Relaxed structures from a DFT study of these cases:
- the reaction O-H* + Ru(EtCp)2 → O-Ru(EtCp)* + EtCpH (Ru(EtCp)2 = bis(ethylcyclopentadienyl)ruthenium) at a full inhibitor layer of bis(dimethylamino)dimethylsilane (bound by SiMe2(NMe2)2 + H* → SiC4H12N* + C2H7N; 1.8 per nm²), less one molecule per cell, on amorphous Al2O3 with 7.2 OH per nm²
- bis(ethylcyclopentadienyl)ruthenium adsorbed on a full inhibitor layer of bis(dimethylamino)dimethylsilane (bound by SiMe2(NMe2)2 + H* → SiC4H12N* + C2H7N; 1.8 per nm²), less one molecule per cell, on amorphous Al2O3 with 7.2 OH per nm²
- the reaction O-[C4H12NSi]* + Ru(EtCp)2 → O-Ru(EtCp)* + [C4H12NSi]EtCp (Ru(EtCp)2 = bis(ethylcyclopentadienyl)ruthenium) at a full inhibitor layer of bis(dimethylamino)dimethylsilane (bound by SiMe2(NMe2)2 + H* → SiC4H12N* + C2H7N; 1.8 per nm²), less one molecule per cell, on amorphous Al2O3 with 7.2 OH per nm²
- the reaction O-[C4H12NSi]* + Ru(EtCp)2 → O-Ru(EtCp)* + [C4H12NSi]EtCp (Ru(EtCp)2 = bis(ethylcyclopentadienyl)ruthenium) at a full inhibitor layer of bis(dimethylamino)dimethylsilane (bound by SiMe2(NMe2)2 + H* → SiC4H12N* + C2H7N; 1.8 per nm²) on amorphous Al2O3 with 7.2 OH per nm²
- the reaction O-H* + Ru(EtCp)2 → O-Ru(EtCp)* + EtCpH (Ru(EtCp)2 = bis(ethylcyclopentadienyl)ruthenium) at a full inhibitor layer of bis(dimethylamino)dimethylsilane (bound by SiMe2(NMe2)2 + H* → SiC4H12N* + C2H7N; 1.8 per nm²) on amorphous Al2O3 with 7.2 OH per nm²
- bis(ethylcyclopentadienyl)ruthenium adsorbed on a full inhibitor layer of bis(dimethylamino)dimethylsilane (bound by SiMe2(NMe2)2 + H* → SiC4H12N* + C2H7N; 1.8 per nm²) on amorphous Al2O3 with 7.2 OH per nm²

They can include metastable forms and reference structures, such as a clean host or a free molecule. Learned potentials proposed many of the starting structures, and made any amorphous part.

A slab (Al36C22H54N2O61RuSi2), relaxed in r2SCAN+rVV10 with the first 52 atoms held:
178
Lattice="10.3634 0 0 -0.0736 10.699 0 0 0 32.5" pbc="T T F"
H 0.559 4.656 6
H 9.607 0.713 6.199
H 5.632 10.403 6.731
O 0.467 5.129 6.829
O 9.748 10.666 6.761
H 9.216 6.821 7.071
O 5.081 10.394 7.52
H 5.85 3.325 7.611
H 1.074 0.032 7.696
O 8.667 6.339 7.703
O 9.895 2.857 7.856
O 7.309 9.059 7.923
O 7.394 1.112 8.008
O 5.21 2.731 8.013
O 2.407 3.369 8.13
Al 9.449 4.684 8.081
Al 1.776 5.05 8.104
O 2.843 6.349 8.106
Al 8.641 10.293 8.097
O 1.708 0.529 8.281
Al 1.059 2.227 8.485
Al 5.694 1.061 8.626
O 7.882 4.029 8.639
O 9.609 8.793 8.656
Al 8.473 2.212 8.85
Al 5.698 9.097 8.78
Al 8.071 7.672 8.858
O 3.776 9.044 9.201
Al 3.864 3.176 9.336
O 0.419 4.942 9.326
O 9.387 0.712 9.424
Al 3.141 7.388 9.432
O 4.031 1.361 9.509
O 6.329 7.542 9.528
Al 2.936 10.63 9.5
O 5.972 10.427 9.972
Al 6.879 4.149 10.114
O 0.801 2.328 10.245
O 5.134 4.168 10.174
Al 10.305 8.272 10.16
O 1.593 7.613 10.329
O 9.011 7.104 10.36
O 7.605 2.534 10.503
O 2.728 4.054 10.619
Al 0.226 0.58 10.739
O 4.096 6.629 10.674
Al 0.954 4.024 10.781
O 1.936 10.629 10.955
O 7.274 5.504 11.122
Al 5.875 6.843 11.183
O 9.971 9.604 11.252
Al 4.009 4.947 11.604
Al 5.879 10.12 11.643
Al 8.892 5.934 11.702
O 10.052 4.545 11.949
Al 8.012 1.812 12.087
Al 1.99 7.262 12.082
O 9.74 1.323 12.217
O 6.365 8.454 12.206
O 4.384 10.533 12.512
O 6.883 0.55 12.579
O 2.473 5.641 12.564
O 5.236 5.969 12.614
O 0.271 7.414 12.657
Al 2.547 10.393 12.688
O 4.514 3.562 12.764
Al 10.1 9.117 12.894
O 2.721 8.535 13.067
O 7.633 3.115 13.18
O 2.315 1.417 13.34
O 8.613 5.918 13.512
O 0.871 10.228 13.536
Al 0.395 1.208 13.718
Al 3.498 2.586 13.833
Al 6.013 3.336 13.774
Al 9.67 4.354 13.806
Al 7.07 8.526 13.89
O 8.818 8.599 13.941
Al 5.355 0.231 14.048
O 0.315 2.921 14.32
Al 2.27 5.347 14.31
Al 5.135 6.155 14.314
O 5.076 1.91 14.501
O 0.549 5.509 14.533
Al 9.96 7.038 14.453
H 1.25 3.25 14.645
O 2.64 3.737 14.809
O 6.491 7.157 14.812
O 6.643 10.022 14.812
O 6.052 4.725 14.891
O 3.493 6.565 14.852
Al 2.835 8.319 14.94
O 3.925 9.928 14.926
O 9.416 0.942 14.965
Al 7.643 5.625 15.097
O 0.966 8.06 15.19
O 8.649 4.125 15.339
Al 8.057 10.68 15.706
Al 9.157 2.518 15.905
O 8.859 6.735 15.942
H 3.975 9.995 15.894
H 0.748 8.358 16.1
H 8.548 7.587 16.32
O 7.65 1.549 16.535
O 3.056 8.465 16.707
O 8.5 9.389 16.772
H 4.598 0.968 16.942
H 4.809 4.636 16.954
H 9.397 9.352 17.132
H 0.954 5.927 17.159
O 10.174 2.637 17.299
H 2.66 5.484 17.327
H 0.348 3.429 17.368
H 4.155 3.078 17.45
H 5.517 10.327 17.567
H 7.046 5.302 17.656
H 1.716 10.577 17.695
C 5.25 0.651 17.76
C 4.812 3.892 17.758
C 1.84 6.035 17.794
Si 6.702 1.802 17.91
N 6.156 3.421 18.022
Si 2.32 7.835 17.994
N 0.793 8.733 18.156
H 0.167 0.037 18.367
C 7.038 4.499 18.413
C 1.024 10.161 18.43
H 8.067 4.155 18.537
H 4.649 0.636 18.671
H 4.377 4.361 18.652
H 1.633 5.551 18.753
H 10 7.132 18.892
H 2.089 2.918 19.044
C 10.233 8.167 19.146
H 9.293 8.727 19.156
H 8.028 0.318 19.348
C 7.805 1.389 19.348
H 8.756 1.921 19.256
H 6.71 4.969 19.351
H 4.28 7.44 19.429
H 1.443 10.326 19.43
C 3.397 8.084 19.495
H 3.749 9.117 19.55
C 2.358 2.442 19.974
H 4.591 2.683 20.08
H 0.281 8.199 20.167
H 7.342 1.644 20.304
H 2.888 7.852 20.433
C 3.675 2.308 20.515
H 0.384 1.706 20.735
H 9.718 3.959 20.724
C 1.451 1.797 20.872
H 9.411 5.69 20.894
H 1.453 6.007 20.948
H 5.511 10.493 21.071
H 8.187 4.532 21.405
C 9.261 4.716 21.366
C 3.594 1.581 21.745
C 1.81 5.514 21.838
H 4.018 5.891 21.767
Ru 2.441 3.427 21.915
C 2.212 1.264 21.958
C 5.203 10.464 22.119
H 4.429 9.699 22.213
C 3.172 5.449 22.271
H 5.553 1.875 22.503
C 4.754 1.13 22.572
H 6.064 10.154 22.715
H 1.82 0.711 22.799
C 9.869 4.676 22.763
C 0.995 4.815 22.786
H 9.601 3.737 23.258
H 9.43 5.477 23.371
C 3.207 4.714 23.495
H 4.459 1.085 23.624
C 1.869 4.324 23.809
H 4.088 4.496 24.08
H 1.559 3.76 24.676

A slab (Al36C22H54N2O61RuSi2), relaxed in r2SCAN+rVV10 with the first 52 atoms held:
178
Lattice="10.3634 0 0 -0.0736 10.699 0 0 0 32.5" pbc="T T F"
H 0.559 4.656 6
H 9.607 0.713 6.199
H 5.632 10.403 6.731
O 0.467 5.129 6.829
O 9.748 10.666 6.761
H 9.216 6.821 7.071
O 5.081 10.394 7.52
H 5.85 3.325 7.611
H 1.074 0.032 7.696
O 8.667 6.339 7.703
O 9.895 2.857 7.856
O 7.309 9.059 7.923
O 7.394 1.112 8.008
O 5.21 2.731 8.013
O 2.407 3.369 8.13
Al 9.449 4.684 8.081
Al 1.776 5.05 8.104
O 2.843 6.349 8.106
Al 8.641 10.293 8.097
O 1.708 0.529 8.281
Al 1.059 2.227 8.485
Al 5.694 1.061 8.626
O 7.882 4.029 8.639
O 9.609 8.793 8.656
Al 8.473 2.212 8.85
Al 5.698 9.097 8.78
Al 8.071 7.672 8.858
O 3.776 9.044 9.201
Al 3.864 3.176 9.336
O 0.419 4.942 9.326
O 9.387 0.712 9.424
Al 3.141 7.388 9.432
O 4.031 1.361 9.509
O 6.329 7.542 9.528
Al 2.936 10.63 9.5
O 5.972 10.427 9.972
Al 6.879 4.149 10.114
O 0.801 2.328 10.245
O 5.134 4.168 10.174
Al 10.305 8.272 10.16
O 1.593 7.613 10.329
O 9.011 7.104 10.36
O 7.605 2.534 10.503
O 2.728 4.054 10.619
Al 0.226 0.58 10.739
O 4.096 6.629 10.674
Al 0.954 4.024 10.781
O 1.936 10.629 10.955
O 7.274 5.504 11.122
Al 5.875 6.843 11.183
O 9.971 9.604 11.252
Al 4.009 4.947 11.604
Al 5.879 10.119 11.642
Al 8.892 5.933 11.702
O 10.054 4.544 11.951
Al 8.011 1.812 12.087
Al 1.992 7.264 12.084
O 9.74 1.325 12.212
O 6.365 8.454 12.206
O 4.382 10.534 12.505
O 6.88 0.55 12.58
O 2.475 5.643 12.569
O 5.235 5.969 12.614
O 0.273 7.416 12.662
Al 2.547 10.395 12.69
O 4.51 3.563 12.759
Al 10.097 9.117 12.895
O 2.723 8.536 13.07
O 7.632 3.117 13.177
O 2.309 1.422 13.333
O 8.614 5.917 13.511
O 0.869 10.228 13.538
Al 0.389 1.206 13.715
Al 3.494 2.588 13.828
Al 6.01 3.338 13.766
Al 9.673 4.355 13.808
Al 7.067 8.525 13.891
O 8.816 8.598 13.942
Al 5.353 0.237 14.041
O 0.312 2.916 14.33
Al 2.271 5.351 14.316
Al 5.132 6.154 14.316
O 5.075 1.916 14.494
O 0.549 5.508 14.536
Al 9.961 7.038 14.457
H 1.248 3.247 14.65
O 2.64 3.737 14.812
O 6.49 7.154 14.811
O 6.63 10.02 14.813
O 9.391 0.938 14.941
O 6.05 4.722 14.887
O 3.493 6.572 14.855
Al 2.836 8.329 14.942
O 3.9 9.964 14.915
Al 7.642 5.622 15.088
O 0.97 8.057 15.202
O 8.65 4.124 15.34
Al 8.044 10.681 15.705
Al 9.155 2.512 15.892
O 8.852 6.731 15.942
H 3.926 10.057 15.882
H 0.756 8.331 16.121
H 8.538 7.583 16.316
O 7.649 1.548 16.544
O 3.076 8.497 16.706
O 8.487 9.382 16.764
H 4.545 1.343 16.978
H 1.089 5.881 17.14
H 9.381 9.346 17.126
O 10.179 2.556 17.281
H 5.467 5.093 17.258
H 0.467 3.256 17.36
H 4.541 3.605 17.442
H 2.802 5.503 17.394
H 1.67 10.562 17.603
H 5.29 10.577 17.569
C 5.161 0.934 17.782
C 1.943 6.038 17.808
C 5.283 4.242 17.925
Si 6.775 1.847 17.958
Si 2.358 7.848 17.995
H 7.741 5.237 18.102
N 6.51 3.521 18.198
N 0.815 8.718 18.155
H 0.118 0.003 18.27
C 0.993 10.163 18.362
H 4.582 0.968 18.708
C 7.534 4.381 18.762
H 4.841 4.639 18.849
H 1.71 5.572 18.769
H 2.349 1.919 18.876
H 8.473 3.842 18.886
H 10.086 7.104 18.958
H 9.306 8.678 19.138
H 7.851 0.055 19.235
C 10.269 8.16 19.162
C 7.796 1.142 19.342
H 8.819 1.524 19.316
H 4.361 7.553 19.398
H 1.401 10.403 19.354
C 3.425 8.11 19.503
H 3.686 9.164 19.628
C 2.302 2.646 19.672
H 0.13 3.153 19.716
H 7.224 4.787 19.736
C 1.118 3.308 20.119
H 0.306 8.256 20.184
H 7.36 1.367 20.319
H 4.432 2.838 20.358
H 2.937 7.762 20.418
C 3.395 3.13 20.456
C 1.486 4.208 21.166
H 4.918 0.515 21.259
C 2.9 4.108 21.378
H 2.256 9.973 21.502
H 0.812 4.853 21.709
H 4.252 5.703 21.709
H 10.178 0.188 21.834
Ru 1.958 2.167 21.775
H 4.618 9.589 21.905
C 4.991 10.587 22.142
C 2.019 0.028 22.209
C 3.742 4.932 22.302
H 6.062 10.502 22.331
C 0.684 0.508 22.388
H 4.533 4.3 22.717
H 2.248 6.33 23.031
C 2.879 0.713 23.128
C 4.342 0.479 23.345
C 0.709 1.49 23.424
C 2.96 5.601 23.425
H 4.807 1.426 23.636
H 10.221 2.038 23.8
C 2.059 1.616 23.877
H 2.399 4.862 24
H 3.63 6.13 24.104
H 4.39 10.504 24.204
H 2.409 2.271 24.661

A slab (Al36C22H54N2O61RuSi2), relaxed in r2SCAN+rVV10 with the first 52 atoms held:
178
Lattice="10.3634 0 0 -0.0736 10.699 0 0 0 32.5" pbc="T T F"
H 0.559 4.656 6
H 9.607 0.713 6.199
H 5.632 10.403 6.731
O 0.467 5.129 6.829
O 9.748 10.666 6.761
H 9.216 6.821 7.071
O 5.081 10.394 7.52
H 5.85 3.325 7.611
H 1.074 0.032 7.696
O 8.667 6.339 7.703
O 9.895 2.857 7.856
O 7.309 9.059 7.923
O 7.394 1.112 8.008
O 5.21 2.731 8.013
O 2.407 3.369 8.13
Al 9.449 4.684 8.081
Al 1.776 5.05 8.104
O 2.843 6.349 8.106
Al 8.641 10.293 8.097
O 1.708 0.529 8.281
Al 1.059 2.227 8.485
Al 5.694 1.061 8.626
O 7.882 4.029 8.639
O 9.609 8.793 8.656
Al 8.473 2.212 8.85
Al 5.698 9.097 8.78
Al 8.071 7.672 8.858
O 3.776 9.044 9.201
Al 3.864 3.176 9.336
O 0.419 4.942 9.326
O 9.387 0.712 9.424
Al 3.141 7.388 9.432
O 4.031 1.361 9.509
O 6.329 7.542 9.528
Al 2.936 10.63 9.5
O 5.972 10.427 9.972
Al 6.879 4.149 10.114
O 0.801 2.328 10.245
O 5.134 4.168 10.174
Al 10.305 8.272 10.16
O 1.593 7.613 10.329
O 9.011 7.104 10.36
O 7.605 2.534 10.503
O 2.728 4.054 10.619
Al 0.226 0.58 10.739
O 4.096 6.629 10.674
Al 0.954 4.024 10.781
O 1.936 10.629 10.955
O 7.274 5.504 11.122
Al 5.875 6.843 11.183
O 9.971 9.604 11.252
Al 4.009 4.947 11.604
Al 5.88 10.118 11.642
Al 8.891 5.934 11.7
O 10.055 4.549 11.949
Al 8.011 1.81 12.086
Al 1.993 7.265 12.085
O 9.739 1.323 12.211
O 6.367 8.453 12.205
O 4.386 10.535 12.508
O 6.884 0.546 12.581
O 2.476 5.643 12.569
O 5.236 5.97 12.615
O 0.276 7.419 12.665
Al 2.55 10.395 12.69
O 4.509 3.563 12.761
Al 10.099 9.119 12.895
O 2.727 8.536 13.071
O 7.626 3.114 13.176
O 2.313 1.421 13.334
O 8.617 5.923 13.509
O 0.872 10.229 13.536
Al 0.394 1.208 13.711
Al 3.495 2.588 13.832
Al 6.008 3.339 13.768
Al 9.68 4.364 13.805
Al 7.07 8.526 13.889
O 8.819 8.602 13.945
Al 5.359 0.237 14.045
O 0.315 2.922 14.308
Al 2.273 5.35 14.317
Al 5.132 6.154 14.317
O 5.076 1.915 14.497
O 0.552 5.514 14.541
Al 9.964 7.044 14.461
H 1.246 3.247 14.644
O 2.642 3.738 14.814
O 6.491 7.155 14.809
O 6.638 10.018 14.816
O 9.4 0.938 14.94
O 6.049 4.723 14.89
O 3.494 6.57 14.859
Al 2.841 8.328 14.944
O 3.911 9.96 14.918
Al 7.642 5.625 15.086
O 0.973 8.063 15.204
O 8.648 4.126 15.329
Al 8.06 10.67 15.705
Al 9.143 2.513 15.879
O 8.853 6.731 15.942
H 3.94 10.045 15.886
H 0.76 8.361 16.114
H 8.544 7.583 16.323
O 7.662 1.536 16.544
O 3.083 8.496 16.706
O 8.509 9.379 16.769
H 4.567 1.305 17.032
O 10.197 2.604 17.243
H 1.017 5.968 17.235
H 9.396 9.35 17.152
H 0.387 3.385 17.315
H 4.617 3.584 17.344
H 5.495 5.108 17.351
H 2.716 5.533 17.484
H 1.736 10.629 17.49
H 5.353 10.54 17.562
C 5.21 0.887 17.81
C 5.301 4.197 17.932
C 1.881 6.109 17.893
Si 6.812 1.823 17.976
Si 2.366 7.909 18.024
H 0.202 0.137 18.18
N 6.537 3.494 18.218
H 7.785 5.201 18.182
N 0.86 8.839 18.185
C 1.071 10.291 18.287
H 4.652 0.879 18.75
C 7.532 4.352 18.835
H 4.789 4.502 18.854
H 1.641 5.675 18.868
H 8.458 3.808 19.021
H 10.133 7.305 19.136
H 9.383 8.902 19.227
H 7.9 0.047 19.266
C 7.858 1.137 19.35
H 8.882 1.512 19.298
H 0.665 2.522 19.287
C -0.025 8.37 19.257
H 1.506 10.592 19.253
H 4.397 7.579 19.371
H 3.348 2.568 19.521
C 3.481 8.164 19.499
H 3.777 9.211 19.596
H 7.168 4.766 19.786
C 1.226 3.059 20.038
C 2.65 3.084 20.163
H 7.444 1.389 20.328
H 0.41 8.53 20.256
H 3.014 7.844 20.435
C 0.687 3.877 21.077
H 4.726 5.136 21.093
H 4.929 1.093 21.302
C 3.003 3.915 21.277
H 10.001 4.057 21.264
H 2.437 10.152 21.375
H 5.068 3.458 21.456
C 4.391 4.284 21.7
H 4.809 10.067 21.671
H 10.27 0.009 21.795
C 1.777 4.4 21.841
Ru 1.785 2.222 21.967
C 5.149 0.349 22.071
C 2.117 0.076 22.164
H 6.224 0.347 22.255
C 0.736 0.364 22.391
H 1.689 5.047 22.701
C 2.897 0.753 23.158
C 4.515 4.651 23.173
C 4.378 0.658 23.349
H 5.556 4.832 23.445
H 3.952 5.558 23.402
C 0.65 1.22 23.531
H 4.741 1.592 23.786
H 4.124 3.85 23.803
C 1.978 1.461 24
H 10.107 1.625 23.955
H 4.512 10.574 24.09
H 2.25 2.074 24.847

A slab (Al36C8H36N2O61Si2), relaxed in r2SCAN+rVV10 with the first 52 atoms held:
145
Lattice="10.3634 0 0 -0.0736 10.699 0 0 0 27.5" pbc="T T F"
H 0.559 4.656 6
H 9.607 0.713 6.199
H 5.632 10.403 6.731
O 0.467 5.129 6.829
O 9.748 10.666 6.761
H 9.216 6.821 7.071
O 5.081 10.394 7.52
H 5.85 3.325 7.611
H 1.074 0.032 7.696
O 8.667 6.339 7.703
O 9.895 2.857 7.856
O 7.309 9.059 7.923
O 7.394 1.112 8.008
O 5.21 2.731 8.013
O 2.407 3.369 8.13
Al 9.449 4.684 8.081
Al 1.776 5.05 8.104
O 2.843 6.349 8.106
Al 8.641 10.293 8.097
O 1.708 0.529 8.281
Al 1.059 2.227 8.485
Al 5.694 1.061 8.626
O 7.882 4.029 8.639
O 9.609 8.793 8.656
Al 8.473 2.212 8.85
Al 5.698 9.097 8.78
Al 8.071 7.672 8.858
O 3.776 9.044 9.201
Al 3.864 3.176 9.336
O 0.419 4.942 9.326
O 9.387 0.712 9.424
Al 3.141 7.388 9.432
O 4.031 1.361 9.509
O 6.329 7.542 9.528
Al 2.936 10.63 9.5
O 5.972 10.427 9.972
Al 6.879 4.149 10.114
O 0.801 2.328 10.245
O 5.134 4.168 10.174
Al 10.305 8.272 10.16
O 1.593 7.613 10.329
O 9.011 7.104 10.36
O 7.605 2.534 10.503
O 2.728 4.054 10.619
Al 0.226 0.58 10.739
O 4.096 6.629 10.674
Al 0.954 4.024 10.781
O 1.936 10.629 10.955
O 7.274 5.504 11.122
Al 5.875 6.843 11.183
O 9.971 9.604 11.252
Al 4.009 4.947 11.604
Al 5.879 10.117 11.642
Al 8.892 5.934 11.702
O 10.056 4.546 11.952
Al 8.009 1.812 12.088
Al 1.992 7.264 12.083
O 9.738 1.325 12.213
O 6.365 8.453 12.206
O 4.383 10.534 12.505
O 6.88 0.547 12.581
O 2.476 5.644 12.569
O 5.236 5.97 12.617
O 0.273 7.416 12.66
Al 2.549 10.395 12.689
O 4.509 3.566 12.764
Al 10.1 9.118 12.894
O 2.724 8.535 13.068
O 7.623 3.114 13.178
O 2.311 1.422 13.334
O 8.616 5.919 13.511
O 0.873 10.229 13.535
Al 0.394 1.208 13.713
Al 3.494 2.588 13.83
Al 6.007 3.341 13.775
Al 9.682 4.362 13.81
Al 7.069 8.525 13.89
O 8.818 8.599 13.941
Al 5.359 0.237 14.04
O 0.317 2.921 14.322
Al 2.274 5.351 14.315
Al 5.133 6.155 14.319
O 5.073 1.914 14.495
O 0.553 5.515 14.54
Al 9.959 7.042 14.456
H 1.253 3.249 14.648
O 2.64 3.738 14.814
O 6.492 7.155 14.812
O 6.637 10.019 14.813
O 9.406 0.938 14.945
O 6.047 4.724 14.9
O 3.493 6.571 14.861
Al 2.836 8.329 14.941
O 3.913 9.953 14.916
Al 7.642 5.621 15.093
O 0.967 8.064 15.195
O 8.654 4.126 15.334
Al 8.056 10.677 15.701
Al 9.156 2.513 15.89
O 8.855 6.733 15.942
H 3.943 10.041 15.883
H 0.748 8.378 16.098
H 8.544 7.588 16.316
O 7.652 1.544 16.528
O 3.06 8.499 16.706
O 8.505 9.383 16.761
H 4.566 1.257 16.919
H 9.398 9.354 17.131
H 0.994 5.958 17.195
O 10.17 2.582 17.285
H 0.424 3.312 17.365
H 4.428 3.477 17.443
H 5.191 5.06 17.374
H 2.693 5.528 17.443
H 5.298 10.534 17.624
H 1.751 10.624 17.643
C 5.159 0.901 17.763
Si 6.754 1.848 17.923
C 1.855 6.096 17.856
C 5.128 4.133 17.96
H 7.51 5.337 18.008
Si 2.331 7.9 18.012
N 6.434 3.521 18.089
H 0.178 0.12 18.238
N 0.812 8.81 18.169
C 1.029 10.251 18.372
C 7.425 4.432 18.629
H 4.552 0.996 18.667
H 8.412 3.967 18.654
H 1.609 5.657 18.827
H 4.702 4.394 18.941
H 10.01 7.24 18.957
H 7.916 0.132 19.229
C 10.252 8.28 19.18
H 9.318 8.848 19.177
C 7.787 1.213 19.329
H 8.781 1.666 19.316
H 4.332 7.554 19.395
H 1.408 10.475 19.38
C 3.423 8.153 19.501
H 7.164 4.764 19.644
H 3.73 9.197 19.596
H 0.305 8.337 20.197
H 7.32 1.414 20.296
H 2.937 7.854 20.433

A slab (Al36C8H36N2O61Si2), relaxed in r2SCAN+rVV10 with the first 52 atoms held:
145
Lattice="10.3634 0 0 -0.0736 10.699 0 0 0 27.5" pbc="T T F"
H 0.559 4.656 6
H 9.607 0.713 6.199
H 5.632 10.403 6.731
O 0.467 5.129 6.829
O 9.748 10.666 6.761
H 9.216 6.821 7.071
O 5.081 10.394 7.52
H 5.85 3.325 7.611
H 1.074 0.032 7.696
O 8.667 6.339 7.703
O 9.895 2.857 7.856
O 7.309 9.059 7.923
O 7.394 1.112 8.008
O 5.21 2.731 8.013
O 2.407 3.369 8.13
Al 9.449 4.684 8.081
Al 1.776 5.05 8.104
O 2.843 6.349 8.106
Al 8.641 10.293 8.097
O 1.708 0.529 8.281
Al 1.059 2.227 8.485
Al 5.694 1.061 8.626
O 7.882 4.029 8.639
O 9.609 8.793 8.656
Al 8.473 2.212 8.85
Al 5.698 9.097 8.78
Al 8.071 7.672 8.858
O 3.776 9.044 9.201
Al 3.864 3.176 9.336
O 0.419 4.942 9.326
O 9.387 0.712 9.424
Al 3.141 7.388 9.432
O 4.031 1.361 9.509
O 6.329 7.542 9.528
Al 2.936 10.63 9.5
O 5.972 10.427 9.972
Al 6.879 4.149 10.114
O 0.801 2.328 10.245
O 5.134 4.168 10.174
Al 10.305 8.272 10.16
O 1.593 7.613 10.329
O 9.011 7.104 10.36
O 7.605 2.534 10.503
O 2.728 4.054 10.619
Al 0.226 0.58 10.739
O 4.096 6.629 10.674
Al 0.954 4.024 10.781
O 1.936 10.629 10.955
O 7.274 5.504 11.122
Al 5.875 6.843 11.183
O 9.971 9.604 11.252
Al 4.009 4.947 11.604
Al 5.879 10.117 11.642
Al 8.892 5.934 11.702
O 10.056 4.546 11.952
Al 8.009 1.812 12.088
Al 1.991 7.263 12.083
O 9.738 1.325 12.213
O 6.365 8.453 12.205
O 4.383 10.534 12.506
O 6.88 0.547 12.581
O 2.476 5.643 12.569
O 5.236 5.97 12.617
O 0.273 7.415 12.659
Al 2.548 10.394 12.689
O 4.509 3.566 12.764
Al 10.1 9.117 12.894
O 2.724 8.535 13.068
O 7.623 3.114 13.179
O 2.312 1.421 13.336
O 8.615 5.919 13.511
O 0.872 10.228 13.535
Al 0.394 1.208 13.713
Al 3.495 2.588 13.83
Al 6.008 3.341 13.776
Al 9.68 4.361 13.809
Al 7.069 8.524 13.89
O 8.818 8.599 13.94
Al 5.36 0.236 14.04
O 0.316 2.92 14.323
Al 2.273 5.351 14.315
Al 5.133 6.155 14.318
O 5.073 1.913 14.496
O 0.552 5.514 14.539
Al 9.959 7.041 14.456
H 1.252 3.249 14.647
O 2.64 3.738 14.814
O 6.491 7.155 14.812
O 6.638 10.019 14.813
O 9.408 0.937 14.947
O 6.047 4.724 14.9
O 3.493 6.57 14.861
Al 2.836 8.327 14.941
O 3.915 9.95 14.916
Al 7.642 5.621 15.094
O 0.966 8.064 15.194
O 8.653 4.125 15.335
Al 8.057 10.677 15.701
Al 9.156 2.513 15.89
O 8.855 6.734 15.942
H 3.947 10.035 15.884
H 0.746 8.38 16.096
H 8.544 7.588 16.316
O 7.652 1.543 16.528
O 3.058 8.497 16.705
O 8.506 9.383 16.762
H 4.566 1.217 16.916
H 9.398 9.352 17.133
H 0.969 5.97 17.208
O 10.168 2.586 17.287
H 5.124 5.018 17.342
H 0.424 3.314 17.364
H 4.386 3.425 17.438
H 2.67 5.531 17.436
H 5.32 10.505 17.619
H 1.741 10.631 17.601
C 5.166 0.868 17.76
Si 6.744 1.842 17.918
C 5.079 4.099 17.942
C 1.839 6.103 17.86
H 7.434 5.345 17.959
Si 2.326 7.904 18.012
N 6.395 3.51 18.071
H 0.182 0.135 18.233
N 0.813 8.824 18.168
C 1.036 10.267 18.351
H 8.371 3.999 18.61
C 7.375 4.444 18.59
H 4.558 0.954 18.663
H 1.603 5.663 18.832
H 4.655 4.367 18.921
H 10.019 7.266 18.99
H 7.927 0.153 19.24
C 10.26 8.31 19.192
H 9.324 8.876 19.185
C 7.784 1.233 19.331
H 8.772 1.698 19.316
H 1.438 10.501 19.348
H 4.315 7.53 19.404
C 3.42 8.151 19.501
H 7.119 4.784 19.605
H 3.751 9.188 19.584
H 0.318 8.386 20.206
H 7.313 1.436 20.296
H 2.927 7.873 20.435
